Relaxed structures from a DFT study of these cases:
- (ethylcyclopentadienyl)(pyrrolyl)ruthenium adsorbed on a full inhibitor layer of acetylacetone (enol) (bound by Hacac + NH2* → C5H7O2* + NH3; 3.4 per nm²) on amorphous Si3N4 with 4.3 NH2 and 4.3 NH per nm²
- the reaction N-H* + Ru(EtCp)(NC4H4) → N-Ru(EtCp)* + pyrrole (Ru(EtCp)(NC4H4) = (ethylcyclopentadienyl)(pyrrolyl)ruthenium) at a full inhibitor layer of acetylacetone (enol) (bound by Hacac + NH2* → C5H7O2* + NH3; 3.4 per nm²) on amorphous Si3N4 with 4.3 NH2 and 4.3 NH per nm²
- the reaction [C5H7O2]* + Ru(EtCp)(NC4H4) → EtCp* + [C5H7O2]Ru(NC4H4) (Ru(EtCp)(NC4H4) = (ethylcyclopentadienyl)(pyrrolyl)ruthenium) at a full inhibitor layer of acetylacetone (enol) (bound by Hacac + NH2* → C5H7O2* + NH3; 3.4 per nm²) on amorphous Si3N4 with 4.3 NH2 and 4.3 NH per nm²
- (ethylcyclopentadienyl)(pyrrolyl)ruthenium adsorbed on a full inhibitor layer of acetylacetone (enol) (bound by Hacac + NH2* → C5H7O2* + NH3; 3.4 per nm²), less one molecule per cell, on amorphous Si3N4 with 4.3 NH2 and 4.3 NH per nm²
- the reaction N-H* + Ru(EtCp)(NC4H4) → N-Ru(EtCp)* + pyrrole (Ru(EtCp)(NC4H4) = (ethylcyclopentadienyl)(pyrrolyl)ruthenium) at a full inhibitor layer of acetylacetone (enol) (bound by Hacac + NH2* → C5H7O2* + NH3; 3.4 per nm²), less one molecule per cell, on amorphous Si3N4 with 4.3 NH2 and 4.3 NH per nm²
- the reaction [C5H7O2]* + Ru(EtCp)(NC4H4) → EtCp* + [C5H7O2]Ru(NC4H4) (Ru(EtCp)(NC4H4) = (ethylcyclopentadienyl)(pyrrolyl)ruthenium) at a full inhibitor layer of acetylacetone (enol) (bound by Hacac + NH2* → C5H7O2* + NH3; 3.4 per nm²), less one molecule per cell, on amorphous Si3N4 with 4.3 NH2 and 4.3 NH per nm²

They can include metastable forms and reference structures, such as a clean host or a free molecule. Learned potentials proposed many of the starting structures, and made any amorphous part.

A slab (C26H56N44O6RuSi31), relaxed in r2SCAN+rVV10 with the first 39 atoms held:
164
Lattice="10.7284 0 0 0.5929 10.8538 0 0 0 27.5" pbc="T T F"
H 2.188 4.547 6
H 5.754 2.33 6.18
H 10.494 4.261 6.169
H 3.997 7.335 6.398
H 6.981 8.052 6.417
H 3.483 2.948 6.589
H 6.258 10.457 6.727
H 5.228 4.859 6.786
Si 1.007 4.577 6.898
H 1.956 8.568 7.009
H 10.335 1.802 7.178
N 3.734 6.919 7.282
Si 5.192 1.868 7.478
N 3.711 2.662 7.536
N 8.811 6.255 7.483
H 2.967 10.382 7.474
N 5.474 0.144 7.553
H 8.732 0.884 7.605
H 11.187 8.916 7.608
N 0.959 6.191 7.706
Si 7.428 7.49 7.714
N 8.138 0.096 7.828
Si 4.791 5.75 7.882
Si 2.231 7.385 7.867
N 10.335 8.554 8.019
N 1.193 3.546 8.275
Si 10.277 6.88 8.401
N 3.258 10.443 8.433
Si 10.619 2.415 8.501
N 6.178 6.616 8.522
Si 6.697 0.455 8.707
N 6.376 2.136 8.839
Si 2.889 3.427 8.774
Si 9.291 9.658 8.783
Si 8.696 4.95 8.914
N 7.897 8.588 8.904
N 9.094 3.269 8.985
N 3.942 4.813 9.137
N 2.371 7.853 9.543
N 0.547 1.137 9.548
Si 2.266 0.796 9.614
Si 3.491 9.26 9.631
Si 7.499 3.025 9.841
N 9.781 5.975 9.79
N 7.274 4.739 9.893
N 3.063 2.271 10.012
N 4.987 8.626 10.004
Si 6.643 8.924 10.038
Si 6.427 6.197 10.217
N 7.107 10.535 10.338
N 9.651 10.54 10.299
Si 3.936 5.087 10.829
N 3.432 10.56 10.804
Si 10.533 0.269 10.88
Si 1.973 7.071 11.102
N 7.034 7.593 11.105
N 5.018 6.282 11.25
N 2.316 5.342 11.314
Si 10.019 5.764 11.448
N 7.795 2.448 11.452
Si 8.437 10.363 11.501
Si 3.655 2.447 11.635
N 4.637 3.785 11.607
Si 4.726 7.947 11.625
N 0.979 9.687 11.595
N 0.388 7.054 11.733
N 10.507 4.123 11.796
N 3.051 7.993 12.135
N 4.737 1.266 12.243
N 10.494 1.363 12.245
Si 9.429 2.771 12.286
Si 1.42 4.238 12.336
N 8.986 8.876 12.314
Si 4.381 10.706 12.26
Si 10.654 8.576 12.399
Si 6.461 1.758 12.548
H 5.139 3.974 12.475
N 8.705 6.033 12.533
Si 7.956 7.54 12.517
N 2.209 2.712 12.615
N 5.264 9.281 12.598
Si 2.15 9.359 12.831
N 7.393 0.378 12.9
Si 1.257 1.37 13.206
N 2.937 10.835 13.307
H 8.885 5.605 13.437
H 5.797 9.287 13.461
H 7.78 10.651 13.708
N 6.206 2.89 13.804
H 3.651 6.129 13.791
N 0.88 8.773 13.85
N 9.062 3.149 13.918
O 1.197 4.917 13.859
O 7.172 7.832 13.955
H 7.063 3.292 14.177
H 6.294 5.356 14.154
H 9.669 3.82 14.379
H 3.78 4.473 14.386
H 8.927 2.353 14.525
H 5.588 2.585 14.544
H 0.999 8.046 14.543
C 3.405 5.471 14.631
O 0.699 1.565 14.762
C 1.932 5.455 14.819
C 6.617 7.262 15.021
H 10.349 10.272 15.049
C 6.656 5.787 15.09
H 7.691 5.458 15.232
O 6.378 10.237 15.179
H 3.374 1.663 15.256
O 9.794 5.681 15.352
H 3.906 5.842 15.521
H 9.054 0.885 15.697
C 1.368 1.377 15.918
H 2.574 3.127 15.852
H 6.07 5.403 15.921
C 1.339 5.993 15.924
C 2.692 2.054 16.02
C 6.06 8.029 16.003
C 9.932 10.721 15.955
C 10.639 6.109 16.145
C 5.989 9.472 16.07
H 6.967 1.57 16.258
H 9.055 10.163 16.281
H 1.995 6.41 16.678
H 5.648 7.484 16.842
C 0.863 0.655 16.944
C 7.082 2.416 16.921
H 3.13 1.889 17.001
H 9.308 2.741 17.012
C 10.965 10.71 17.041
H 4.284 10.193 17.103
C 8.313 3.029 17.321
C 5.351 10.05 17.309
C 10.211 6.826 17.394
H 10.549 7.867 17.385
H 5.2 0.168 17.533
H 4.965 2.901 17.487
H 9.126 6.806 17.479
C 6.02 3.114 17.576
H 1.474 0.603 17.838
O 10.814 10 18.035
C 8.002 4.096 18.219
H 5.438 9.39 18.173
H 10.666 6.369 18.278
C 6.582 4.151 18.391
H 5.522 5.978 18.595
H 8.722 4.732 18.708
H 8.116 10.129 19.036
Ru 7.319 2.212 19.058
C 5.809 5.123 19.224
H 4.875 4.648 19.537
C 7.49 0.119 19.707
H 9.645 0.651 19.961
H 5.308 0.446 20.193
C 8.611 0.844 20.196
H 7.475 6.158 20.161
C 6.344 0.733 20.291
C 6.564 5.629 20.447
C 8.08 1.856 21.045
H 5.95 6.321 21.025
N 6.7 1.788 21.112
H 6.84 4.792 21.089
H 8.619 2.594 21.62

A slab (C26H56N44O6RuSi31), relaxed in r2SCAN+rVV10 with the first 39 atoms held:
164
Lattice="10.7284 0 0 0.5929 10.8538 0 0 0 27.5" pbc="T T F"
H 2.188 4.547 6
H 5.754 2.33 6.18
H 10.494 4.261 6.169
H 3.997 7.335 6.398
H 6.981 8.052 6.417
H 3.483 2.948 6.589
H 6.258 10.457 6.727
H 5.228 4.859 6.786
Si 1.007 4.577 6.898
H 1.956 8.568 7.009
H 10.335 1.802 7.178
N 3.734 6.919 7.282
Si 5.192 1.868 7.478
N 3.711 2.662 7.536
N 8.811 6.255 7.483
H 2.967 10.382 7.474
N 5.474 0.144 7.553
H 8.732 0.884 7.605
H 11.187 8.916 7.608
N 0.959 6.191 7.706
Si 7.428 7.49 7.714
N 8.138 0.096 7.828
Si 4.791 5.75 7.882
Si 2.231 7.385 7.867
N 10.335 8.554 8.019
N 1.193 3.546 8.275
Si 10.277 6.88 8.401
N 3.258 10.443 8.433
Si 10.619 2.415 8.501
N 6.178 6.616 8.522
Si 6.697 0.455 8.707
N 6.376 2.136 8.839
Si 2.889 3.427 8.774
Si 9.291 9.658 8.783
Si 8.696 4.95 8.914
N 7.897 8.588 8.904
N 9.094 3.269 8.985
N 3.942 4.813 9.137
N 2.371 7.853 9.543
N 0.549 1.138 9.548
Si 2.267 0.797 9.613
Si 3.49 9.26 9.63
Si 7.498 3.026 9.843
N 9.781 5.976 9.793
N 7.274 4.74 9.893
N 3.067 2.271 10.009
N 4.985 8.623 10.003
Si 6.642 8.922 10.038
Si 6.425 6.197 10.217
N 7.106 10.534 10.335
N 9.652 10.544 10.296
Si 3.935 5.088 10.829
N 3.432 10.561 10.802
Si 10.536 0.267 10.879
Si 1.97 7.074 11.104
N 7.04 7.588 11.1
N 2.314 5.343 11.312
N 5.016 6.284 11.25
N 7.789 2.458 11.46
Si 10.019 5.767 11.453
Si 8.437 10.361 11.495
Si 3.659 2.448 11.631
N 4.644 3.787 11.609
Si 4.718 7.949 11.625
N 0.98 9.686 11.598
N 0.387 7.056 11.742
N 10.5 4.125 11.805
N 3.046 7.995 12.14
N 4.738 1.266 12.238
N 10.494 1.364 12.242
Si 9.424 2.769 12.293
Si 1.418 4.239 12.334
N 8.987 8.877 12.305
Si 4.381 10.706 12.256
Si 10.653 8.58 12.409
H 5.122 3.985 12.487
N 8.709 6.039 12.546
Si 7.955 7.546 12.515
Si 6.459 1.754 12.553
N 2.211 2.715 12.604
N 5.265 9.283 12.588
Si 2.146 9.362 12.842
N 7.394 0.374 12.892
Si 1.262 1.375 13.197
N 2.938 10.838 13.304
H 8.872 5.592 13.443
H 5.792 9.299 13.456
H 7.776 10.648 13.699
N 6.208 2.855 13.846
H 3.66 6.081 13.758
N 9.063 3.11 13.94
O 1.2 4.914 13.86
O 7.178 7.859 13.947
N 0.869 8.795 13.861
H 7.087 3.232 14.198
H 6.322 5.342 14.172
H 3.807 4.423 14.347
H 9.678 3.782 14.393
H 9.008 2.284 14.523
H 5.653 2.46 14.597
C 3.434 5.42 14.601
H 0.962 8.104 14.595
O 0.712 1.597 14.75
H 9.543 0.089 14.831
C 1.967 5.386 14.828
C 6.568 7.293 14.986
C 6.665 5.822 15.091
O 6.299 10.263 15.116
H 7.713 5.545 15.242
H 3.369 1.632 15.262
H 3.95 5.79 15.483
O 9.844 5.458 15.563
C 1.365 1.277 15.888
H 6.093 5.454 15.94
C 5.945 8.052 15.928
H 9.05 10.042 15.922
C 9.806 10.824 15.862
H 2.557 3.03 15.989
C 1.419 5.811 16.003
C 5.917 9.496 16.007
C 2.686 1.945 16.06
H 8.763 0.915 16.19
C 10.744 5.784 16.347
H 7.795 3.671 16.585
C 0.852 0.429 16.806
H 2.109 6.169 16.757
H 5.507 7.513 16.76
C 10.946 10.482 16.78
H 5.111 3.401 16.886
H 3.133 1.698 17.019
H 4.268 10.091 17.202
C 5.361 10.065 17.287
H 5.137 0.227 17.419
C 7.279 3.295 17.457
C 5.866 3.146 17.618
O 10.842 9.549 17.572
H 1.468 0.235 17.677
C 10.392 6.2 17.749
H 10.236 7.285 17.759
H 9.471 5.7 18.049
H 7.544 7.104 18.041
H 5.604 9.443 18.15
H 0.465 5.984 18.457
C 7.898 2.87 18.669
C 5.599 2.625 18.929
H 8.959 2.854 18.867
N 5.66 6.527 18.884
C 7.036 6.668 18.888
H 3.512 2.96 19.049
Ru 6.585 4.553 19.102
H 3.978 1.275 19.179
C 4.254 2.29 19.495
C 6.87 2.458 19.572
C 5.332 5.991 20.116
C 7.593 6.231 20.122
H 4.3 5.818 20.38
H 8.634 6.251 20.401
H 7.027 2.082 20.571
C 6.495 5.794 20.915
C 4.181 2.369 21.014
H 3.169 2.161 21.362
H 4.472 3.361 21.363
H 4.846 1.641 21.482
H 6.53 5.409 21.921

A slab (C15H43N43O6Si31), relaxed in r2SCAN+rVV10 with the first 39 atoms held:
138
Lattice="10.7284 0 0 0.5929 10.8538 0 0 0 27.5" pbc="T T F"
H 2.188 4.547 6
H 5.754 2.33 6.18
H 10.494 4.261 6.169
H 3.997 7.335 6.398
H 6.981 8.052 6.417
H 3.483 2.948 6.589
H 6.258 10.457 6.727
H 5.228 4.859 6.786
Si 1.007 4.577 6.898
H 1.956 8.568 7.009
H 10.335 1.802 7.178
N 3.734 6.919 7.282
Si 5.192 1.868 7.478
N 3.711 2.662 7.536
N 8.811 6.255 7.483
H 2.967 10.382 7.474
N 5.474 0.144 7.553
H 8.732 0.884 7.605
H 11.187 8.916 7.608
N 0.959 6.191 7.706
Si 7.428 7.49 7.714
N 8.138 0.096 7.828
Si 4.791 5.75 7.882
Si 2.231 7.385 7.867
N 10.335 8.554 8.019
N 1.193 3.546 8.275
Si 10.277 6.88 8.401
N 3.258 10.443 8.433
Si 10.619 2.415 8.501
N 6.178 6.616 8.522
Si 6.697 0.455 8.707
N 6.376 2.136 8.839
Si 2.889 3.427 8.774
Si 9.291 9.658 8.783
Si 8.696 4.95 8.914
N 7.897 8.588 8.904
N 9.094 3.269 8.985
N 3.942 4.813 9.137
N 2.371 7.853 9.543
Si 2.257 0.797 9.61
N 0.536 1.132 9.556
Si 3.485 9.263 9.632
Si 7.501 3.026 9.841
N 9.794 5.966 9.79
N 7.275 4.738 9.894
N 3.065 2.266 10.002
N 4.986 8.641 10.011
Si 6.645 8.918 10.039
Si 6.426 6.198 10.215
N 7.106 10.53 10.346
N 9.652 10.51 10.321
Si 3.931 5.097 10.825
N 3.423 10.568 10.799
Si 10.535 0.257 10.901
Si 1.961 7.078 11.109
N 7.053 7.585 11.087
N 5.013 6.294 11.238
N 2.312 5.347 11.315
N 7.802 2.45 11.454
Si 10.022 5.76 11.456
Si 8.427 10.34 11.516
Si 3.666 2.449 11.617
N 4.651 3.787 11.58
Si 4.7 7.954 11.621
N 0.972 9.684 11.639
N 11.102 7.062 11.743
N 10.517 4.123 11.811
N 3.036 7.993 12.141
N 4.747 1.268 12.235
Si 4.39 10.698 12.241
N 10.507 1.363 12.263
Si 9.444 2.77 12.296
H 5.154 3.993 12.44
Si 1.431 4.24 12.35
Si 10.645 8.572 12.442
N 8.957 8.864 12.388
Si 6.465 1.775 12.544
N 8.718 6.034 12.54
Si 7.914 7.516 12.531
N 2.228 2.712 12.593
N 5.29 9.277 12.598
N 7.4 0.393 12.906
Si 2.153 9.349 12.876
Si 1.288 1.374 13.206
H 8.565 5.332 13.256
N 2.959 10.83 13.303
H 5.22 9.031 13.593
H 7.82 10.663 13.713
N 6.214 2.907 13.803
H 3.708 6.079 13.757
N 9.053 3.183 13.912
O 1.242 4.883 13.895
O 6.956 7.566 13.914
N 0.872 8.781 13.892
H 3.846 4.347 14.091
H 7.026 3.391 14.169
H 9.736 3.731 14.437
H 8.771 2.406 14.496
H 5.517 2.704 14.504
C 3.534 5.307 14.509
H 0.995 8.097 14.628
O 0.808 1.62 14.778
H 9.475 0.101 14.917
C 2.091 5.238 14.858
O 4.32 8.267 14.994
H 9.301 8.464 14.984
H 3.478 1.624 15.118
H 9.145 6.72 15.216
C 7.299 7.781 15.192
H 4.144 5.531 15.381
C 8.745 7.69 15.521
C 1.525 1.222 15.859
C 9.323 0.21 15.993
C 2.869 1.853 15.999
O 10.113 4.818 16.024
H 2.754 2.939 16.054
C 1.649 5.524 16.113
C 4.943 8.21 16.056
H 9.243 1.279 16.207
C 6.378 8.053 16.162
H 9.005 10.548 16.296
C 0.303 5.371 16.63
H 8.93 7.834 16.583
C 1.046 0.327 16.746
C 11.087 10.478 16.741
H 2.397 5.887 16.807
H 3.382 1.498 16.891
H 6.79 8.139 17.16
H 3.132 8.459 17.182
C 4.195 8.31 17.365
O 10.958 9.448 17.396
H 1.709 0.034 17.551
C 10.803 5.941 18.008
H 10.974 7.022 17.996
H 4.352 7.404 17.959
H 4.586 9.138 17.962
H 9.786 5.73 18.333
H 0.785 5.513 18.721

A slab (C26H56N44O6RuSi31), relaxed in r2SCAN+rVV10 with the first 39 atoms held:
164
Lattice="10.7284 0 0 0.5929 10.8538 0 0 0 27.5" pbc="T T F"
H 2.188 4.547 6
H 5.754 2.33 6.18
H 10.494 4.261 6.169
H 3.997 7.335 6.398
H 6.981 8.052 6.417
H 3.483 2.948 6.589
H 6.258 10.457 6.727
H 5.228 4.859 6.786
Si 1.007 4.577 6.898
H 1.956 8.568 7.009
H 10.335 1.802 7.178
N 3.734 6.919 7.282
Si 5.192 1.868 7.478
N 3.711 2.662 7.536
N 8.811 6.255 7.483
H 2.967 10.382 7.474
N 5.474 0.144 7.553
H 8.732 0.884 7.605
H 11.187 8.916 7.608
N 0.959 6.191 7.706
Si 7.428 7.49 7.714
N 8.138 0.096 7.828
Si 4.791 5.75 7.882
Si 2.231 7.385 7.867
N 10.335 8.554 8.019
N 1.193 3.546 8.275
Si 10.277 6.88 8.401
N 3.258 10.443 8.433
Si 10.619 2.415 8.501
N 6.178 6.616 8.522
Si 6.697 0.455 8.707
N 6.376 2.136 8.839
Si 2.889 3.427 8.774
Si 9.291 9.658 8.783
Si 8.696 4.95 8.914
N 7.897 8.588 8.904
N 9.094 3.269 8.985
N 3.942 4.813 9.137
N 2.371 7.853 9.543
Si 2.259 0.797 9.615
N 0.536 1.142 9.57
Si 3.486 9.264 9.631
N 9.792 5.97 9.784
Si 7.503 3.02 9.851
N 7.276 4.737 9.897
N 3.068 2.27 10.006
N 4.985 8.634 10.002
Si 6.643 8.918 10.033
Si 6.428 6.195 10.214
N 7.098 10.529 10.332
N 9.645 10.526 10.323
Si 3.937 5.09 10.829
N 3.428 10.564 10.798
Si 10.526 0.273 10.913
Si 1.965 7.077 11.1
N 7.045 7.586 11.091
N 5.016 6.288 11.243
N 2.319 5.349 11.328
Si 10.03 5.758 11.442
N 7.806 2.453 11.469
Si 8.409 10.36 11.507
Si 3.665 2.438 11.628
N 4.649 3.784 11.609
Si 4.713 7.954 11.611
N 0.967 9.689 11.625
N 11.107 7.062 11.733
N 10.528 4.116 11.766
N 3.041 8.001 12.126
N 4.745 1.261 12.232
Si 4.399 10.695 12.24
N 10.501 1.362 12.3
Si 9.437 2.783 12.29
Si 1.421 4.229 12.332
Si 10.64 8.575 12.423
N 8.955 8.871 12.378
H 5.073 3.991 12.51
N 8.732 6.036 12.529
Si 7.927 7.516 12.522
Si 6.451 1.806 12.622
N 2.216 2.708 12.594
N 5.297 9.269 12.594
N 7.358 0.383 12.898
Si 2.151 9.356 12.851
Si 1.294 1.365 13.231
H 8.585 5.287 13.204
N 2.961 10.819 13.298
H 5.25 9.045 13.597
H 3.325 6.523 13.69
H 7.731 10.616 13.663
H 6.774 3.726 13.785
N 6.229 2.876 13.939
N 9.08 3.327 13.866
O 1.18 4.84 13.906
H 3.847 4.855 13.908
O 6.99 7.566 13.931
N 0.877 8.765 13.868
H 9.851 3.713 14.409
C 3.365 5.702 14.409
H 8.522 2.736 14.476
H 0.999 8.058 14.581
O 0.874 1.562 14.841
C 1.999 5.313 14.837
H 8.623 0.432 15.021
H 3.676 1.517 14.986
H 3.04 3.143 15.013
H 9.252 6.596 15.043
O 4.476 8.515 15.119
C 7.351 7.603 15.218
H 9.328 8.356 15.163
H 3.962 6.02 15.258
H 5.338 4.425 15.391
C 8.803 7.466 15.529
C 3.094 2.224 15.588
H 7.835 4.665 15.621
H 6.721 10.316 15.605
H 11.157 10.335 15.802
C 8.006 0.679 15.872
C 1.749 1.646 15.874
Ru 6.645 2.275 15.911
C 1.636 5.413 16.149
C 5.053 8.155 16.15
C 6.701 0.182 16.172
O 10.196 4.455 16.205
C 6.448 7.792 16.225
N 5.795 4.383 16.294
H 3.639 2.395 16.513
C 7.166 4.589 16.464
H 8.963 7.391 16.603
C 0.458 4.883 16.795
H 2.394 5.822 16.804
C 8.361 1.616 16.908
H 9.261 2.216 16.931
C 11.182 10.121 16.867
H 1.143 9.278 16.997
C 1.454 1.248 17.135
H 6.853 7.684 17.222
H 10.204 9.821 17.241
H 3.37 8.704 17.348
C 6.258 0.803 17.408
C 4.27 8.099 17.438
H 4.274 0.032 17.508
C 5.154 4.6 17.5
H 4.092 4.445 17.588
H 3.99 7.06 17.632
C 0.401 0.4 17.697
C 7.37 4.912 17.793
H 2.161 1.572 17.891
C 7.307 1.644 17.869
C 4.997 0.533 18.158
H 8.332 5.107 18.235
C 0.507 4.857 18.307
H 4.861 8.418 18.294
C 6.113 4.908 18.437
H 4.544 1.484 18.459
H 7.262 2.276 18.742
H 10.438 4.228 18.696
H 1.467 4.479 18.665
H 0.397 5.874 18.697
O 0.095 0.509 18.878
H 6.411 9.643 19.17
C 5.868 10.558 19.415
H 5.926 5.079 19.486
H 4.94 10.291 19.922
H 5.897 0.267 20.113

A slab (C22H51N43O6RuSi31), relaxed in r2SCAN+rVV10 with the first 39 atoms held:
154
Lattice="10.7284 0 0 0.5929 10.8538 0 0 0 27.5" pbc="T T F"
H 2.188 4.547 6
H 5.754 2.33 6.18
H 10.494 4.261 6.169
H 3.997 7.335 6.398
H 6.981 8.052 6.417
H 3.483 2.948 6.589
H 6.258 10.457 6.727
H 5.228 4.859 6.786
Si 1.007 4.577 6.898
H 1.956 8.568 7.009
H 10.335 1.802 7.178
N 3.734 6.919 7.282
Si 5.192 1.868 7.478
N 3.711 2.662 7.536
N 8.811 6.255 7.483
H 2.967 10.382 7.474
N 5.474 0.144 7.553
H 8.732 0.884 7.605
H 11.187 8.916 7.608
N 0.959 6.191 7.706
Si 7.428 7.49 7.714
N 8.138 0.096 7.828
Si 4.791 5.75 7.882
Si 2.231 7.385 7.867
N 10.335 8.554 8.019
N 1.193 3.546 8.275
Si 10.277 6.88 8.401
N 3.258 10.443 8.433
Si 10.619 2.415 8.501
N 6.178 6.616 8.522
Si 6.697 0.455 8.707
N 6.376 2.136 8.839
Si 2.889 3.427 8.774
Si 9.291 9.658 8.783
Si 8.696 4.95 8.914
N 7.897 8.588 8.904
N 9.094 3.269 8.985
N 3.942 4.813 9.137
N 2.371 7.853 9.543
Si 2.256 0.792 9.61
N 0.536 1.142 9.572
Si 3.486 9.261 9.63
N 9.795 5.968 9.787
Si 7.5 3.022 9.853
N 7.277 4.738 9.898
N 3.083 2.252 9.979
N 4.986 8.639 10.015
Si 6.646 8.919 10.039
Si 6.428 6.197 10.216
N 7.103 10.53 10.343
N 9.647 10.525 10.325
Si 3.94 5.091 10.829
N 3.418 10.559 10.799
Si 10.528 0.267 10.912
Si 1.964 7.075 11.106
N 7.049 7.587 11.093
N 5.016 6.29 11.243
N 2.317 5.349 11.314
Si 10.025 5.758 11.45
N 7.8 2.45 11.47
Si 8.416 10.364 11.519
Si 3.68 2.435 11.586
N 4.659 3.779 11.583
Si 4.706 7.95 11.623
N 0.968 9.687 11.633
N 11.104 7.061 11.741
N 10.516 4.119 11.793
N 3.037 7.992 12.142
N 4.74 1.252 12.213
Si 4.394 10.688 12.236
N 10.504 1.358 12.301
Si 9.432 2.775 12.297
Si 1.427 4.233 12.323
Si 10.642 8.575 12.432
N 8.959 8.874 12.382
N 2.219 2.705 12.522
H 5.131 3.95 12.473
N 8.728 6.04 12.536
Si 7.929 7.522 12.523
Si 6.431 1.798 12.616
N 5.29 9.265 12.61
N 7.38 0.398 12.918
Si 2.15 9.352 12.86
Si 1.312 1.379 13.191
H 8.532 5.299 13.204
N 2.961 10.82 13.3
H 5.255 9.045 13.613
H 7.784 10.651 13.71
N 6.139 2.877 13.906
N 9.05 3.257 13.89
H 3.913 4.702 13.863
O 1.237 4.835 13.898
H 3.489 6.412 13.902
O 7.011 7.578 13.941
N 0.875 8.772 13.884
H 6.984 3.439 14.014
H 3.313 2.794 14.438
H 9.762 3.751 14.428
H 8.611 2.578 14.493
C 3.481 5.487 14.485
H 1.007 8.046 14.577
O 1.003 1.702 14.803
C 2.087 5.15 14.873
H 9.322 6.634 15.023
H 3.92 1.277 15.119
H 9.353 8.399 15.118
C 7.4 7.585 15.217
O 4.497 8.399 15.173
C 3.333 2.206 15.344
H 4.118 5.611 15.358
C 8.859 7.499 15.504
H 8.393 0.959 15.571
C 1.953 1.781 15.765
Ru 5.792 2.074 15.794
H 11.026 10.841 15.856
O 10.131 4.599 16.088
H 3.801 2.791 16.163
C 1.701 5.182 16.182
C 6.501 7.697 16.239
C 5.085 7.985 16.173
C 7.644 1.259 16.29
H 7.006 10.24 16.508
H 9.042 7.437 16.575
H 8.153 3.397 16.748
C 6.597 0.413 16.8
C 0.413 4.847 16.75
C 7.51 2.541 16.909
H 2.482 5.439 16.886
C 11.1 10.683 16.93
C 1.662 1.548 17.061
H 1.007 9.799 17.059
H 6.915 7.578 17.233
H 3.266 8.016 17.306
H 10.128 10.485 17.377
C 4.319 7.787 17.461
C 0.453 0.967 17.651
C 5.849 1.137 17.783
H 2.413 1.843 17.783
C 6.383 2.455 17.81
H 4.431 6.759 17.818
H 4.673 10.832 18.039
H 4.723 8.432 18.246
C 0.336 4.779 18.256
H 6.007 3.263 18.423
C 4.778 0.562 18.648
H 0.445 3.731 18.558
H 10.077 5.103 18.585
O 0.098 1.302 18.774
H 1.111 5.362 18.751
H 4.194 1.368 19.103
H 6.57 9.728 19.307
C 5.975 10.534 19.745
H 6.045 0.261 20.387
H 5.199 10.087 20.368
